Relaxed structures: Fd-3m Co3O4(111) on Pmc21 ScAlN2(100) [wurtzite (11-20)]

2 cells of Co3O4(111) on 2 of ScAlN2(100), with [1-10] along [010]; the film is strained by +4.3% and +0.4% in the plane and −2.6% along its normal. The learned potential PET-MAD placed the film on the substrate, for up to three pairs of terminations. DFT then relaxed up to 6 Å on each side of the interface, with the rest of the substrate held and the rest of the film rigid, and the same atoms of each slab alone.

The strained slab of Fd-3m Co3O4(111) alone (60 Co and 80 O atoms), relaxed in r2SCAN+rVV10:
140
Lattice="0 5.9155 0 -9.8678 0 0 0 0 35.84" pbc="T T F"
Co -4.902 1.681 6.702
Co -3.279 4.639 7.445
Co -8.341 1.681 7.616
O -4.196 0.307 7.766
O -6.506 1.681 7.779
O -4.196 3.055 7.766
O -9.109 0.108 7.881
O -1.657 1.681 7.923
O -9.109 3.254 7.881
O -6.583 4.639 7.922
O -1.579 4.639 7.938
Co -0.847 0.214 8.847
Co -0.847 3.148 8.847
Co -8.239 4.639 8.838
Co -5.796 0.164 8.865
Co -3.284 1.681 8.864
Co -5.796 3.198 8.865
O -4.984 1.681 9.802
O -0.032 4.639 9.82
O -7.337 0.016 9.95
O -0.187 1.681 9.934
O -7.337 3.346 9.95
O -5.125 4.639 9.923
O -2.406 0.391 9.954
O -2.406 2.971 9.954
Co -8.215 1.681 10.537
Co -3.26 4.639 10.524
Co -1.652 1.681 11.143
Co -6.591 4.639 11.147
Co -4.968 1.681 11.725
Co -0.036 4.639 11.73
O -5.851 0.05 12.336
O -0.917 0.354 12.336
O -3.13 1.681 12.336
O -0.917 3.007 12.336
O -5.851 3.312 12.336
O -8.064 4.639 12.336
O -8.233 1.681 12.453
O -3.3 4.639 12.453
Co -7.411 0.202 13.407
Co -2.477 0.202 13.407
Co -0.01 1.681 13.407
Co -7.411 3.16 13.407
Co -2.477 3.16 13.407
Co -4.944 4.639 13.407
O -1.655 1.681 14.361
O -6.589 4.639 14.361
O -4.037 0.05 14.477
O -8.971 0.354 14.477
O -6.758 1.681 14.477
O -8.971 3.007 14.477
O -4.037 3.312 14.477
O -1.824 4.639 14.477
Co -4.944 1.681 15.099
Co -0.01 4.639 15.099
Co -8.233 1.681 15.663
Co -3.3 4.639 15.663
Co -1.655 1.681 16.227
Co -6.589 4.639 16.227
O -2.562 0.05 16.85
O -7.496 0.354 16.85
O -9.709 1.681 16.85
O -7.496 3.007 16.85
O -2.562 3.312 16.85
O -4.775 4.639 16.85
O -4.944 1.681 16.966
O -0.01 4.639 16.966
Co -9.056 0.202 17.92
Co -4.122 0.202 17.92
Co -6.589 1.681 17.92
Co -9.056 3.16 17.92
Co -4.122 3.16 17.92
Co -1.655 4.639 17.92
O -8.233 1.681 18.874
O -3.3 4.639 18.874
O -0.748 0.05 18.99
O -5.682 0.354 18.99
O -3.469 1.681 18.99
O -5.682 3.007 18.99
O -0.748 3.312 18.99
O -8.403 4.639 18.99
Co -1.655 1.681 19.613
Co -6.589 4.639 19.613
Co -4.944 1.681 20.177
Co -0.01 4.639 20.177
Co -8.233 1.681 20.741
Co -3.3 4.639 20.741
O -9.14 0.05 21.363
O -4.207 0.354 21.363
O -6.419 1.681 21.363
O -4.207 3.007 21.363
O -9.14 3.312 21.363
O -1.486 4.639 21.363
O -1.655 1.681 21.479
O -6.589 4.639 21.479
Co -5.766 0.202 22.433
Co -0.833 0.202 22.433
Co -3.3 1.681 22.433
Co -5.766 3.16 22.433
Co -0.833 3.16 22.433
Co -8.233 4.639 22.433
O -4.944 1.681 23.387
O -0.01 4.639 23.387
O -7.326 0.05 23.504
O -2.393 0.354 23.504
O -0.18 1.681 23.504
O -2.393 3.007 23.504
O -7.326 3.312 23.504
O -5.114 4.639 23.504
Co -8.233 1.681 24.126
Co -3.3 4.639 24.126
Co -1.655 1.681 24.69
Co -6.589 4.639 24.69
Co -4.944 1.681 25.254
Co -0.01 4.639 25.254
O -5.851 0.05 25.877
O -0.917 0.354 25.877
O -3.13 1.681 25.877
O -0.917 3.007 25.877
O -5.851 3.312 25.877
O -8.064 4.639 25.877
O -8.233 1.681 25.993
O -3.3 4.639 25.993
Co -7.411 0.202 26.947
Co -2.477 0.202 26.947
Co -0.01 1.681 26.947
Co -7.411 3.16 26.947
Co -2.477 3.16 26.947
Co -4.944 4.639 26.947
O -1.655 1.681 27.901
O -6.589 4.639 27.901
O -4.037 0.05 28.017
O -8.971 0.354 28.017
O -6.758 1.681 28.017
O -8.971 3.007 28.017
O -4.037 3.312 28.017
O -1.824 4.639 28.017
Co -4.944 1.681 28.639
Co -0.01 4.639 28.639
Co -3.3 4.639 29.204

The interface (24 Al, 60 Co, 48 N, 80 O and 24 Sc atoms), relaxed in r2SCAN+rVV10:
236
Lattice="0 5.9155 0 -9.8678 0 0 0 0 56" pbc="T T F"
Sc -7.434 1.011 7.068
Sc -2.5 1.011 7.068
Sc -4.967 4.91 7.07
Sc -0.033 4.91 7.07
N -5.326 0.983 7.204
N -0.392 0.983 7.204
N -7.79 4.938 7.204
N -2.856 4.938 7.204
Al -9.816 1.985 8.748
Al -4.882 1.985 8.748
N -7.916 2.125 8.706
N -2.982 2.125 8.706
N -5.446 3.794 8.706
N -0.512 3.794 8.706
Al -7.347 3.933 8.748
Al -2.413 3.933 8.748
Sc -7.414 1.039 10.409
Sc -2.48 1.039 10.409
N -5.247 1.086 10.435
N -0.313 1.086 10.435
N -7.714 4.832 10.435
N -2.78 4.832 10.435
Sc -4.944 4.878 10.411
Sc -0.01 4.878 10.411
Al -9.776 2.013 12.073
Al -4.842 2.013 12.073
N -7.898 2.132 12.073
N -2.964 2.132 12.073
N -5.431 3.784 12.073
N -0.497 3.784 12.073
Al -7.309 3.903 12.073
Al -2.375 3.903 12.073
Sc -7.404 1.038 13.733
Sc -2.47 1.038 13.733
N -5.242 1.085 13.733
N -0.308 1.085 13.733
N -7.709 4.83 13.733
N -2.775 4.83 13.733
Sc -4.937 4.878 13.733
Sc -0.003 4.878 13.733
Al -9.776 2.013 15.394
Al -4.842 2.013 15.394
N -7.898 2.132 15.394
N -2.964 2.132 15.394
N -5.431 3.784 15.394
N -0.497 3.784 15.394
Al -7.309 3.903 15.394
Al -2.375 3.903 15.394
Sc -7.404 1.038 17.055
Sc -2.47 1.038 17.055
N -5.242 1.085 17.055
N -0.308 1.085 17.055
N -7.709 4.83 17.055
N -2.775 4.83 17.055
Sc -4.937 4.878 17.055
Sc -0.003 4.878 17.055
Al -9.776 2.013 18.716
Al -4.842 2.013 18.716
N -7.898 2.132 18.716
N -2.964 2.132 18.716
N -5.431 3.784 18.716
N -0.497 3.784 18.716
Al -7.309 3.903 18.716
Al -2.375 3.903 18.716
Sc -7.404 1.038 20.377
Sc -2.47 1.038 20.377
N -5.242 1.085 20.377
N -0.308 1.085 20.377
N -7.709 4.83 20.377
N -2.775 4.83 20.377
Sc -4.937 4.878 20.377
Sc -0.003 4.878 20.377
Al -9.759 2.031 21.98
N -2.994 2.115 22.02
N -0.508 3.792 22.039
Al -7.282 3.918 21.974
Al -4.857 2.023 22.06
N -7.857 2.131 22.071
N -5.412 3.806 22.057
Al -2.401 3.878 22.074
N -0.42 1.062 23.519
N -7.682 4.959 23.544
Sc -2.555 0.97 23.676
Sc -9.863 4.947 23.655
Sc -7.406 1.12 23.837
N -5.204 1.104 23.816
N -2.832 4.777 23.777
Sc -4.919 4.894 23.752
Al -7.267 3.826 24.931
Al -0.233 2.153 24.986
N -8.283 2.367 25.232
N -2.763 2.096 25.293
N -5.497 3.69 25.312
N -0.58 3.956 25.301
Al -4.615 2.032 25.448
Al -2.383 3.86 25.516
Co -9.019 3.809 26.445
Co -0.89 0.687 27.109
Co -5.745 3.824 27.249
O -4.949 2.061 27.345
O -2.572 3.873 27.456
O -0.021 2.328 27.572
O -9.785 5.068 27.604
O -7.481 0.733 27.715
O -2.581 0.76 27.691
O -7.561 3.743 27.685
O -4.939 5.359 27.661
Co -3.356 2.264 28.495
Co -5.826 0.787 28.574
Co -8.289 2.203 28.631
Co -0.896 3.736 28.579
Co -3.341 5.263 28.58
Co -8.257 5.231 28.689
O -4.137 0.843 29.535
O -1.84 2.466 29.637
O -9.14 3.696 29.589
O -4.019 3.738 29.6
O -8.951 0.775 29.701
O -6.71 2.094 29.693
O -1.791 5.041 29.668
O -6.686 5.433 29.738
Co -0.953 0.807 30.248
Co -5.837 3.748 30.262
Co -2.558 3.752 30.85
Co -7.473 0.805 30.893
Co -4.167 0.806 31.462
Co -9.106 3.758 31.493
O -6.009 0.803 32.066
O -8.222 2.13 32.066
O -3.288 2.434 32.066
O -1.075 3.761 32.066
O -3.288 5.088 32.066
O -8.222 5.392 32.066
O -0.906 0.803 32.183
O -5.84 3.761 32.183
Co -9.129 0.803 33.137
Co -6.662 2.282 33.137
Co -1.728 2.282 33.137
Co -4.195 3.761 33.137
Co -6.662 5.24 33.137
Co -1.728 5.24 33.137
O -7.484 0.803 34.091
O -2.551 3.761 34.091
O -2.381 0.803 34.207
O -0.168 2.13 34.207
O -5.102 2.434 34.207
O -7.315 3.761 34.207
O -5.102 5.088 34.207
O -0.168 5.392 34.207
Co -4.195 0.803 34.829
Co -9.129 3.761 34.829
Co -0.906 0.803 35.393
Co -5.84 3.761 35.393
Co -7.484 0.803 35.958
Co -2.551 3.761 35.958
O -9.298 0.803 36.58
O -1.644 2.13 36.58
O -6.577 2.434 36.58
O -4.365 3.761 36.58
O -6.577 5.088 36.58
O -1.644 5.392 36.58
O -4.195 0.803 36.696
O -9.129 3.761 36.696
Co -2.551 0.803 37.65
Co -5.017 2.282 37.65
Co -0.084 2.282 37.65
Co -7.484 3.761 37.65
Co -5.017 5.24 37.65
Co -0.084 5.24 37.65
O -0.906 0.803 38.604
O -5.84 3.761 38.604
O -5.67 0.803 38.72
O -3.458 2.13 38.72
O -8.391 2.434 38.72
O -0.736 3.761 38.72
O -8.391 5.088 38.72
O -3.458 5.392 38.72
Co -7.484 0.803 39.342
Co -2.551 3.761 39.342
Co -4.195 0.803 39.907
Co -9.129 3.761 39.907
Co -0.906 0.803 40.471
Co -5.84 3.761 40.471
O -2.72 0.803 41.093
O -4.933 2.13 41.093
O -9.867 2.434 41.093
O -7.654 3.761 41.093
O -9.867 5.088 41.093
O -4.933 5.392 41.093
O -7.484 0.803 41.209
O -2.551 3.761 41.209
Co -5.84 0.803 42.163
Co -8.307 2.282 42.163
Co -3.373 2.282 42.163
Co -0.906 3.761 42.163
Co -8.307 5.24 42.163
Co -3.373 5.24 42.163
O -4.195 0.803 43.117
O -9.129 3.761 43.117
O -8.96 0.803 43.234
O -6.747 2.13 43.234
O -1.813 2.434 43.234
O -4.026 3.761 43.234
O -1.813 5.088 43.234
O -6.747 5.392 43.234
Co -0.906 0.803 43.856
Co -5.84 3.761 43.856
Co -7.484 0.803 44.42
Co -2.551 3.761 44.42
Co -4.195 0.803 44.984
Co -9.129 3.761 44.984
O -6.009 0.803 45.607
O -8.222 2.13 45.607
O -3.288 2.434 45.607
O -1.075 3.761 45.607
O -3.288 5.088 45.607
O -8.222 5.392 45.607
O -0.906 0.803 45.723
O -5.84 3.761 45.723
Co -9.129 0.803 46.677
Co -6.662 2.282 46.677
Co -1.728 2.282 46.677
Co -4.195 3.761 46.677
Co -6.662 5.24 46.677
Co -1.728 5.24 46.677
O -7.484 0.803 47.631
O -2.551 3.761 47.631
O -2.381 0.803 47.747
O -0.168 2.13 47.747
O -5.102 2.434 47.747
O -7.315 3.761 47.747
O -5.102 5.088 47.747
O -0.168 5.392 47.747
Co -4.195 0.803 48.369
Co -9.129 3.761 48.369
Co -0.906 0.803 48.934
